Relaxed structures: Fm-3m SrO(100) on P3121 Te(10-10)

8 cells of SrO(100) on 4 of Te(10-10), with [01-1] along [1-21-3]; the film is strained by +2.7% and −2.4% in the plane and +0.1% along its normal. The learned potential PET-MAD placed the film on the substrate, for up to three pairs of terminations. DFT then relaxed up to 6 Å on each side of the interface, with the rest of the substrate held and the rest of the film rigid, and the same atoms of each slab alone.

The interface (56 O, 56 Sr and 72 Te atoms), relaxed in r2SCAN+rVV10:
184
Lattice="4.4666 5.9503 0 -13.3997 5.9503 0 0 0 53.76" pbc="T T F"
Te -10.651 5.838 6.996
Te -6.185 5.838 6.996
Te -1.718 5.838 6.996
Te 2.749 5.838 6.996
Te -3.398 1.902 7.909
Te 1.069 1.902 7.909
Te -7.864 7.852 7.909
Te -3.398 7.852 7.909
Te -6.116 3.876 9.02
Te -1.65 3.876 9.02
Te 2.817 3.876 9.02
Te -6.116 9.826 9.02
Te -12.827 5.936 10.916
Te -8.361 5.936 10.916
Te -3.894 5.936 10.916
Te 0.573 5.936 10.916
Te -1.185 1.983 11.93
Te -10.118 7.934 11.93
Te -5.651 7.934 11.93
Te -1.185 7.934 11.93
Te -8.341 3.967 12.956
Te -3.874 3.967 12.956
Te 0.592 3.967 12.956
Te -8.341 9.917 12.956
Te -10.574 5.95 14.772
Te -6.107 5.95 14.772
Te -1.641 5.95 14.772
Te 2.826 5.95 14.772
Te -3.418 1.983 15.798
Te 1.048 1.983 15.798
Te -7.885 7.934 15.798
Te -3.418 7.934 15.798
Te -6.107 3.967 16.824
Te -1.641 3.967 16.824
Te 2.826 3.967 16.824
Te -6.107 9.917 16.824
Te -12.807 5.95 18.64
Te -8.341 5.95 18.64
Te -3.874 5.95 18.64
Te 0.592 5.95 18.64
Te -1.185 1.983 19.666
Te -10.118 7.934 19.666
Te -5.651 7.934 19.666
Te -1.185 7.934 19.666
Te -8.341 3.967 20.692
Te -3.874 3.967 20.692
Te 0.592 3.967 20.692
Te -8.341 9.917 20.692
Te -10.574 5.95 22.508
Te -6.107 5.95 22.508
Te -1.641 5.95 22.508
Te 2.826 5.95 22.508
Te -3.418 1.983 23.534
Te 1.048 1.983 23.534
Te -7.885 7.934 23.534
Te -3.418 7.934 23.534
Te 2.812 3.987 24.542
Te -6.099 9.921 24.54
Te -6.084 3.985 24.552
Te -1.65 3.987 24.559
Te -8.289 5.893 26.343
Te -12.824 5.963 26.271
Te 0.544 6.01 26.387
Te -3.793 5.884 26.493
Te -10.181 7.825 27.321
Te -1.238 1.935 27.363
Te -5.673 7.786 27.431
Te -1.217 7.869 27.605
Te -8.525 9.911 28.249
Te 0.476 3.963 28.324
Te -8.558 3.987 28.406
Te -4.031 4.018 28.916
O -3.964 3.707 31.129
Sr 1.361 1.926 31.241
Sr -4.267 6.529 31.215
Sr 0.79 7.064 31.204
Sr -7.035 8.672 31.232
Sr -6.539 3.449 31.255
Sr -1.386 4.179 31.251
Sr 3.594 4.946 31.268
Sr -9.269 5.747 31.251
O -4.511 8.999 31.349
O -1.169 1.594 31.376
O 1.086 4.564 31.38
O -11.763 5.325 31.381
O -6.747 6.032 31.384
O -1.748 6.754 31.374
O -9.523 8.291 31.375
Sr -1.167 1.579 33.813
O 1.35 1.967 33.799
O -6.453 3.447 33.782
Sr -3.96 3.81 33.808
O -1.468 4.182 33.788
Sr 1.073 4.549 33.833
O 3.576 4.932 33.822
Sr -11.772 5.31 33.826
O -9.259 5.671 33.811
Sr -6.75 6.062 33.815
O -4.237 6.395 33.77
Sr -1.728 6.787 33.806
O 0.78 7.185 33.77
Sr -9.536 8.29 33.824
O -7.014 8.66 33.8
Sr -4.524 9.043 33.826
O -1.166 1.586 36.383
Sr 1.347 1.958 36.383
Sr -6.47 3.446 36.383
O -3.957 3.818 36.383
Sr -1.445 4.19 36.383
O 1.067 4.562 36.383
Sr 3.58 4.933 36.383
O -11.774 5.305 36.383
Sr -9.261 5.677 36.383
O -6.749 6.049 36.383
Sr -4.237 6.421 36.383
O -1.724 6.793 36.383
Sr 0.788 7.165 36.383
O -9.541 8.281 36.383
Sr -7.028 8.652 36.383
O -4.516 9.024 36.383
Sr -1.166 1.586 38.961
O 1.347 1.958 38.961
O -6.47 3.446 38.961
Sr -3.957 3.818 38.961
O -1.445 4.19 38.961
Sr 1.067 4.562 38.961
O 3.58 4.933 38.961
Sr -11.774 5.305 38.961
O -9.261 5.677 38.961
Sr -6.749 6.049 38.961
O -4.237 6.421 38.961
Sr -1.724 6.793 38.961
O 0.788 7.165 38.961
Sr -9.541 8.281 38.961
O -7.028 8.652 38.961
Sr -4.516 9.024 38.961
O -1.166 1.586 41.538
Sr 1.347 1.958 41.538
Sr -6.47 3.446 41.538
O -3.957 3.818 41.538
Sr -1.445 4.19 41.538
O 1.067 4.562 41.538
Sr 3.58 4.933 41.538
O -11.774 5.305 41.538
Sr -9.261 5.677 41.538
O -6.749 6.049 41.538
Sr -4.237 6.421 41.538
O -1.724 6.793 41.538
Sr 0.788 7.165 41.538
O -9.541 8.281 41.538
Sr -7.028 8.652 41.538
O -4.516 9.024 41.538
Sr -1.166 1.588 44.116
O 1.345 1.956 44.115
O -6.471 3.444 44.115
Sr -3.957 3.82 44.116
O -1.446 4.187 44.115
Sr 1.068 4.563 44.116
O 3.579 4.931 44.115
Sr -11.774 5.307 44.116
O -9.263 5.675 44.115
Sr -6.749 6.051 44.116
O -4.238 6.419 44.115
Sr -1.724 6.795 44.116
O 0.787 7.163 44.115
Sr -9.541 8.282 44.116
O -7.029 8.65 44.115
Sr -4.516 9.026 44.116
O -1.166 1.577 46.593
O -3.958 3.809 46.593
O 1.067 4.552 46.593
O -11.774 5.296 46.593
O -6.749 6.04 46.593
O -1.724 6.784 46.593
O -9.541 8.271 46.593
O -4.516 9.015 46.593
Sr 1.346 1.957 46.663
Sr -6.471 3.445 46.663
Sr -1.446 4.189 46.663
Sr 3.579 4.933 46.663
Sr -9.262 5.676 46.663
Sr -4.237 6.42 46.663
Sr 0.788 7.164 46.663
Sr -7.029 8.652 46.663

The strained slab of Fm-3m SrO(100) alone (56 O and 56 Sr atoms), relaxed in r2SCAN+rVV10:
112
Lattice="4.4666 5.9503 0 -13.3997 5.9503 0 0 0 28.8" pbc="T T F"
Sr 1.36 1.961 6.714
Sr -6.457 3.449 6.714
Sr -1.432 4.192 6.714
Sr 3.593 4.936 6.714
Sr -9.248 5.68 6.714
Sr -4.224 6.424 6.714
Sr 0.801 7.168 6.714
Sr -7.015 8.655 6.714
O -1.153 1.586 6.772
O -3.944 3.817 6.772
O 1.081 4.561 6.772
O -11.761 5.305 6.772
O -6.736 6.048 6.772
O -1.711 6.792 6.772
O -9.527 8.28 6.772
O -4.502 9.024 6.772
O 1.36 1.96 9.23
O -6.457 3.448 9.23
O -1.432 4.192 9.23
O 3.593 4.936 9.23
O -9.248 5.679 9.23
O -4.223 6.423 9.23
O 0.801 7.167 9.23
O -7.015 8.655 9.23
Sr -1.153 1.589 9.255
Sr -3.944 3.821 9.255
Sr 1.081 4.564 9.255
Sr -11.761 5.308 9.255
Sr -6.736 6.052 9.255
Sr -1.711 6.796 9.255
Sr -9.527 8.283 9.255
Sr -4.503 9.027 9.255
O -1.152 1.59 11.822
Sr 1.36 1.962 11.822
Sr -6.456 3.449 11.822
O -3.944 3.821 11.822
Sr -1.431 4.193 11.822
O 1.081 4.565 11.822
Sr 3.594 4.937 11.822
O -11.76 5.309 11.822
Sr -9.248 5.681 11.822
O -6.735 6.052 11.822
Sr -4.223 6.424 11.822
O -1.71 6.796 11.822
Sr 0.802 7.168 11.822
O -9.527 8.284 11.822
Sr -7.015 8.656 11.822
O -4.502 9.028 11.822
Sr -1.152 1.59 14.4
O 1.36 1.962 14.4
O -6.456 3.449 14.4
Sr -3.944 3.821 14.4
O -1.431 4.193 14.4
Sr 1.081 4.565 14.4
O 3.594 4.937 14.4
Sr -11.76 5.309 14.4
O -9.248 5.681 14.4
Sr -6.735 6.052 14.4
O -4.223 6.424 14.4
Sr -1.71 6.796 14.4
O 0.802 7.168 14.4
Sr -9.527 8.284 14.4
O -7.015 8.656 14.4
Sr -4.502 9.028 14.4
O -1.152 1.59 16.978
Sr 1.36 1.962 16.978
Sr -6.456 3.449 16.978
O -3.944 3.821 16.978
Sr -1.431 4.193 16.978
O 1.081 4.565 16.978
Sr 3.594 4.937 16.978
O -11.76 5.309 16.978
Sr -9.248 5.681 16.978
O -6.735 6.052 16.978
Sr -4.223 6.424 16.978
O -1.71 6.796 16.978
Sr 0.802 7.168 16.978
O -9.527 8.284 16.978
Sr -7.015 8.656 16.978
O -4.502 9.028 16.978
Sr -1.152 1.591 19.555
O 1.359 1.959 19.555
O -6.458 3.447 19.555
Sr -3.944 3.823 19.555
O -1.433 4.191 19.555
Sr 1.081 4.567 19.555
O 3.592 4.935 19.555
Sr -11.76 5.31 19.555
O -9.249 5.678 19.555
Sr -6.735 6.054 19.555
O -4.224 6.422 19.555
Sr -1.71 6.798 19.555
O 0.801 7.166 19.555
Sr -9.527 8.286 19.555
O -7.016 8.653 19.555
Sr -4.502 9.029 19.555
O -1.152 1.581 22.032
O -3.944 3.812 22.032
O 1.081 4.556 22.032
O -11.761 5.3 22.032
O -6.736 6.043 22.032
O -1.711 6.787 22.032
O -9.527 8.275 22.032
O -4.502 9.018 22.032
Sr 1.36 1.961 22.102
Sr -6.457 3.448 22.102
Sr -1.432 4.192 22.102
Sr 3.593 4.936 22.102
Sr -9.248 5.68 22.102
Sr -4.224 6.423 22.102
Sr 0.801 7.167 22.102
Sr -7.015 8.655 22.102
